Relaxed structures: Ti5Si3N

One point defect at a time was put into Ti5Si3N: N-on-Si antisite; Ti vacancy (17-fold site); O interstitial. The perfect cell has 36 atoms. Its lattice was held, and the atoms relaxed.

Ti5Si3N (P63/mcm), relaxed in r2SCAN:
{"group": "P6_3/mcm", "cell": {"a": 7.401, "c": 5.152}, "sites": [["N", "2b", 0, 0, 0], ["Si", "6g", 0, 0.4096, 0.75], ["Ti", "4d", "1/3", "2/3", 0], ["Ti", "6g", 0, 0.2291, 0.25]]}

Ti5Si3N (P63/mcm), relaxed in PBEsol:
{"group": "P6_3/mcm", "cell": {"a": 7.36, "c": 5.113}, "sites": [["N", "2b", 0, 0, 0], ["Si", "6g", 0, 0.4093, 0.75], ["Ti", "4d", "1/3", "2/3", 0], ["Ti", "6g", 0, 0.2287, 0.25]]}

Ti5Si3N (P63/mcm), relaxed in r2SCAN+D3(BJ)-ATM:
{"group": "P6_3/mcm", "cell": {"a": 7.377, "c": 5.13}, "sites": [["N", "2b", 0, 0, 0], ["Si", "6g", 0, 0.4095, 0.75], ["Ti", "4d", "1/3", "2/3", 0], ["Ti", "6g", 0, 0.2295, 0.25]]}

A neutral N-on-Si antisite in Ti5Si3N (P63/mcm), 36-atom cell, relaxed in r2SCAN:
{"group": "Amm2", "cell": {"a": 10.305, "b": 12.819, "c": 7.401}, "sites": [["N", "2a", 0, 0, 0.5467], ["N", "4c", 0.1237, 0, 0.9916], ["N", "4c", 0.3747, 0, 0.9991], ["Si", "2b", 0.5, 0, 0.5892], ["Si", "4c", 0.2731, 0, 0.4039], ["Si", "4d", 0, 0.2069, 0.2045], ["Si", "4e", 0.5, 0.2033, 0.2079], ["Si", "8f", 0.237, 0.2065, 0.7982], ["Ti", "2a", 0, 0, 0.2293], ["Ti", "2b", 0.5, 0, 0.228], ["Ti", "4c", 0.2565, 0, 0.7758], ["Ti", "4d", 0, 0.1155, 0.8869], ["Ti", "4e", 0.5, 0.1157, 0.8869], ["Ti", "8f", 0.1191, 0.1465, 0.5047], ["Ti", "8f", 0.2477, 0.1147, 0.1157], ["Ti", "8f", 0.3727, 0.17, 0.5048]]}

A neutral N-on-Si antisite in Ti5Si3N (P63/mcm), 36-atom cell, relaxed in PBEsol:
{"group": "Amm2", "cell": {"a": 10.226, "b": 12.747, "c": 7.359}, "sites": [["N", "2b", 0.5, 0, 0.5475], ["N", "4c", 0.1253, 0, 0.9997], ["N", "4c", 0.3762, 0, 0.9927], ["Si", "2a", 0, 0, 0.5901], ["Si", "4c", 0.2281, 0, 0.4034], ["Si", "4d", 0, 0.2033, 0.2078], ["Si", "4e", 0.5, 0.2067, 0.204], ["Si", "8f", 0.2622, 0.2063, 0.7986], ["Ti", "2a", 0, 0, 0.228], ["Ti", "2b", 0.5, 0, 0.2292], ["Ti", "4c", 0.2445, 0, 0.7754], ["Ti", "4d", 0, 0.1153, 0.8874], ["Ti", "4e", 0.5, 0.1148, 0.8856], ["Ti", "8f", 0.1274, 0.1698, 0.5046], ["Ti", "8f", 0.2521, 0.1145, 0.1151], ["Ti", "8f", 0.381, 0.1464, 0.505]]}

A neutral N-on-Si antisite in Ti5Si3N (P63/mcm), 36-atom cell, relaxed in r2SCAN+D3(BJ)-ATM:
{"group": "Amm2", "cell": {"a": 10.259, "b": 12.777, "c": 7.377}, "sites": [["N", "2a", 0, 0, 0.5508], ["N", "4c", 0.1237, 0, 0.9919], ["N", "4c", 0.3746, 0, 0.9989], ["Si", "2b", 0.5, 0, 0.5891], ["Si", "4c", 0.2727, 0, 0.4037], ["Si", "4d", 0, 0.2068, 0.2043], ["Si", "4e", 0.5, 0.2032, 0.2078], ["Si", "8f", 0.2373, 0.2065, 0.7983], ["Ti", "2a", 0, 0, 0.2299], ["Ti", "2b", 0.5, 0, 0.2282], ["Ti", "4c", 0.256, 0, 0.7748], ["Ti", "4d", 0, 0.1155, 0.886], ["Ti", "4e", 0.5, 0.1159, 0.8865], ["Ti", "8f", 0.1192, 0.1468, 0.5049], ["Ti", "8f", 0.2478, 0.1149, 0.1157], ["Ti", "8f", 0.3726, 0.17, 0.5047]]}

A neutral Ti vacancy (17-fold site) in Ti5Si3N (P63/mcm), 36-atom cell, relaxed in r2SCAN:
{"group": "Amm2", "cell": {"a": 10.305, "b": 12.819, "c": 7.401}, "sites": [["N", "4c", 0.1302, 0, 0.9896], ["N", "4c", 0.3761, 0, 0.9982], ["Si", "2a", 0, 0, 0.5942], ["Si", "2b", 0.5, 0, 0.5874], ["Si", "4c", 0.2571, 0, 0.4075], ["Si", "4d", 0, 0.204, 0.2088], ["Si", "4e", 0.5, 0.2038, 0.2052], ["Si", "8f", 0.2504, 0.2053, 0.7964], ["Ti", "2b", 0.5, 0, 0.2259], ["Ti", "4c", 0.2532, 0, 0.7659], ["Ti", "4d", 0, 0.1094, 0.8952], ["Ti", "4e", 0.5, 0.1147, 0.8832], ["Ti", "8f", 0.1253, 0.1656, 0.5044], ["Ti", "8f", 0.2469, 0.1111, 0.1121], ["Ti", "8f", 0.3756, 0.168, 0.5013]]}

A neutral Ti vacancy (17-fold site) in Ti5Si3N (P63/mcm), 36-atom cell, relaxed in PBEsol:
{"group": "Amm2", "cell": {"a": 10.226, "b": 12.747, "c": 7.359}, "sites": [["N", "4c", 0.1241, 0, 0.9985], ["N", "4c", 0.3705, 0, 0.9906], ["Si", "2a", 0, 0, 0.5888], ["Si", "2b", 0.5, 0, 0.5901], ["Si", "4c", 0.2476, 0, 0.4076], ["Si", "4d", 0, 0.204, 0.2049], ["Si", "4e", 0.5, 0.2018, 0.2088], ["Si", "8f", 0.2484, 0.205, 0.7968], ["Ti", "2a", 0, 0, 0.2256], ["Ti", "4c", 0.2466, 0, 0.7661], ["Ti", "4d", 0, 0.1145, 0.8839], ["Ti", "4e", 0.5, 0.1095, 0.893], ["Ti", "8f", 0.1245, 0.1671, 0.5009], ["Ti", "8f", 0.2536, 0.1111, 0.1119], ["Ti", "8f", 0.3748, 0.1674, 0.5054]]}

A neutral Ti vacancy (17-fold site) in Ti5Si3N (P63/mcm), 36-atom cell, relaxed in r2SCAN+D3(BJ)-ATM:
{"group": "Amm2", "cell": {"a": 10.259, "b": 12.777, "c": 7.377}, "sites": [["N", "4c", 0.13, 0, 0.99], ["N", "4c", 0.376, 0, 0.9983], ["Si", "2a", 0, 0, 0.5937], ["Si", "2b", 0.5, 0, 0.5876], ["Si", "4c", 0.2567, 0, 0.4075], ["Si", "4d", 0, 0.2035, 0.2086], ["Si", "4e", 0.5, 0.2038, 0.2052], ["Si", "8f", 0.2504, 0.2052, 0.7965], ["Ti", "2b", 0.5, 0, 0.2264], ["Ti", "4c", 0.2531, 0, 0.7658], ["Ti", "4d", 0, 0.1097, 0.8946], ["Ti", "4e", 0.5, 0.1149, 0.8831], ["Ti", "8f", 0.1253, 0.1656, 0.5043], ["Ti", "8f", 0.2468, 0.1114, 0.1124], ["Ti", "8f", 0.3756, 0.168, 0.5012]]}

A neutral O interstitial in Ti5Si3N (P63/mcm), 36-atom cell, relaxed in r2SCAN:
37
Lattice="7.4013 0 0 -3.7006 6.4097 0 0 0 10.3048" pbc="T T T"
Si 4.33 0.039 1.105
Ti 2.842 4.944 1.082
Si 1.495 2.572 1.159
Ti 6.532 1.465 1.252
Ti -2.017 6.392 1.253
Si -2.17 3.782 1.366
N 0.064 0.124 2.534
Ti 3.633 2.065 2.571
Ti 0.159 4.288 2.584
O 2.298 4.671 2.959
Si -1.534 2.66 3.685
Ti 0.842 1.463 3.841
Ti 4.435 4.963 3.789
Ti 5.683 0.041 3.857
Si -0.694 6.376 3.929
Si 2.083 3.624 4.3
N 3.642 6.391 5.125
Ti 3.79 2.13 5.155
Ti -0.156 4.217 5.19
Ti 6.523 1.459 6.432
Ti -2.038 6.389 6.418
Si 0.637 6.387 6.388
Si 1.485 2.597 6.469
Ti 2.824 4.934 6.466
Si 5.176 3.775 6.581
N 7.389 0.008 7.707
Ti 3.67 2.09 7.728
Ti -0.007 4.308 7.737
Si 5.866 2.631 8.938
Ti 5.679 0.013 8.953
Ti 0.834 1.468 8.999
Si 2.172 3.791 8.98
Ti -2.85 4.943 8.985
Si 3.024 0.003 9.074
N 7.384 0.002 10.26
Ti 3.708 2.203 10.287
Ti -0.023 4.245 10.296

A neutral O interstitial in Ti5Si3N (P63/mcm), 36-atom cell, relaxed in PBEsol:
37
Lattice="7.3595 0 0 -3.6797 6.3735 0 0 0 10.2262" pbc="T T T"
Si 4.307 0.041 1.134
Ti 2.832 4.921 1.072
Ti 6.495 1.459 1.242
Si 1.482 2.555 1.15
Ti -2.008 6.357 1.242
Si -2.154 3.764 1.331
N 0.049 0.114 2.51
Ti 3.605 2.083 2.555
Ti 0.167 4.251 2.567
O 2.301 4.623 2.923
Si 5.834 2.639 3.683
Ti 5.653 0.025 3.814
Ti 0.831 1.451 3.815
Ti 4.395 4.931 3.756
Si -0.696 6.339 3.861
Si 2.069 3.594 4.287
Ti 3.759 2.097 5.119
N 3.627 6.358 5.086
Ti -0.148 4.208 5.152
Ti 6.486 1.451 6.376
Si 1.473 2.578 6.439
Ti 2.813 4.913 6.415
Si 0.639 6.35 6.364
Ti -2.026 6.353 6.364
Si 5.143 3.756 6.505
N 7.348 0.011 7.647
Ti 3.657 2.087 7.671
Ti -0.015 4.277 7.679
Ti 5.653 0.016 8.89
Ti 0.83 1.462 8.927
Si 5.835 2.617 8.893
Si 2.164 3.777 8.907
Ti -2.834 4.922 8.914
Si 3.005 0.004 8.987
N 7.347 0.014 10.177
Ti 3.68 2.182 10.21
Ti -0.014 4.232 10.217

A neutral O interstitial in Ti5Si3N (P63/mcm), 36-atom cell, relaxed in r2SCAN+D3(BJ)-ATM:
37
Lattice="7.3769 0 0 -3.6885 6.3886 0 0 0 10.2593" pbc="T T T"
Si 4.317 0.04 1.112
Ti 2.834 4.927 1.075
Ti 6.508 1.464 1.245
Si 1.488 2.563 1.151
Ti -2.008 6.372 1.248
Si -2.162 3.772 1.355
N 0.06 0.122 2.521
Ti 3.617 2.068 2.561
Ti 0.16 4.27 2.573
O 2.301 4.645 2.945
Si -1.53 2.649 3.675
Ti 5.661 0.038 3.836
Ti 0.839 1.459 3.825
Ti 4.422 4.942 3.774
Si -0.692 6.355 3.901
Si 2.075 3.61 4.288
Ti 3.775 2.119 5.133
N 3.631 6.368 5.103
Ti -0.155 4.207 5.167
Ti 6.499 1.458 6.401
Si 1.479 2.587 6.444
Ti 2.814 4.916 6.439
Ti -2.028 6.368 6.389
Si 0.637 6.365 6.364
Si 5.157 3.763 6.547
N 7.365 0.009 7.673
Ti 3.659 2.084 7.694
Ti -0.009 4.293 7.703
Ti 5.658 0.014 8.914
Si 5.848 2.622 8.903
Si 2.166 3.78 8.938
Ti -2.839 4.925 8.945
Si 3.013 0.003 9.03
Ti 0.833 1.466 8.957
N 7.361 0.005 10.213
Ti 3.695 2.195 10.242
Ti -0.021 4.234 10.251
